Relaxed surfaces of RbPb2F5 (I4/mcm)

Miller indices refer to the conventional cell with roughly a = 6.8 Å, c = 12.2 Å. A slab's termination, or an adsorbate's site, needn't be the most stable one. Unless it was free, the lattice is the bulk crystal's, which may come from another functional.

A (102) slab (50 F, 20 Pb and 10 Rb atoms), relaxed in r2SCAN+rVV10 with the first 28 atoms held:
80
Lattice="7.0204 0 0 0 18.3858 0 0 0 26.4588" pbc="T T F"
F 2.381 3.731 11.362
F 1.129 8.337 11.373
F 4.639 12.924 11.362
F 5.891 17.53 11.373
Pb 1.157 5.629 11.71
Pb 5.863 14.821 11.71
Pb 4.667 4.715 12.482
Pb 2.353 13.908 12.482
F 4.639 2.007 12.819
F 5.891 6.613 12.831
F 2.381 11.199 12.819
F 1.129 15.806 12.831
F 0 3.832 13.229
Rb 3.51 8.428 13.229
F 0 13.024 13.229
Rb 3.51 17.621 13.229
F 1.129 1.05 13.628
F 2.381 5.657 13.64
F 5.891 10.243 13.628
F 4.639 14.849 13.64
Pb 2.353 2.948 13.976
Pb 4.667 12.141 13.976
Pb 5.863 2.035 14.749
Pb 1.157 11.227 14.749
F 4.639 3.932 15.097
F 1.129 8.519 15.085
F 2.381 13.125 15.097
F 5.891 17.712 15.085
Pb 2.015 0.752 7.785
Pb 5.006 9.945 7.785
F 4.05 1.501 8.305
F 4.38 7.118 8.277
F 2.971 10.694 8.305
F 2.641 16.311 8.277
F 1.263 2.588 8.576
F 5.758 11.781 8.576
F 0.004 8.901 8.739
F 7.017 18.094 8.739
Rb 3.412 4.284 8.808
Rb 3.609 13.476 8.808
F 1.185 6.267 9.204
F 5.835 15.459 9.204
Pb 2.235 8.299 9.363
Pb 4.785 17.492 9.363
F 2.316 0.125 10.028
Pb 5.798 7.213 10.025
F 4.705 9.318 10.028
Pb 1.223 16.406 10.025
F 5.789 4.58 10.491
F 1.231 13.773 10.491
Rb 0.05 1.85 10.963
F 3.481 6.519 11.019
Rb 6.971 11.043 10.963
F 3.539 15.712 11.019
F 3.539 1.144 15.44
F 3.481 10.337 15.44
Rb 6.971 5.813 15.495
Rb 0.05 15.006 15.495
F 1.231 3.083 15.968
F 5.789 12.276 15.968
Pb 1.223 0.45 16.434
F 4.705 7.538 16.431
Pb 5.798 9.643 16.434
F 2.316 16.731 16.431
Pb 2.235 8.557 17.096
Pb 4.785 17.75 17.096
F 5.835 1.397 17.255
F 1.185 10.589 17.255
Rb 3.609 3.379 17.65
F 0.004 7.955 17.72
Rb 3.412 12.572 17.65
F 7.017 17.148 17.72
F 5.758 5.075 17.883
F 1.263 14.268 17.883
F 2.641 0.545 18.182
F 2.971 6.162 18.153
F 4.38 9.738 18.182
F 4.05 15.355 18.153
Pb 5.006 6.911 18.674
Pb 2.015 16.104 18.674
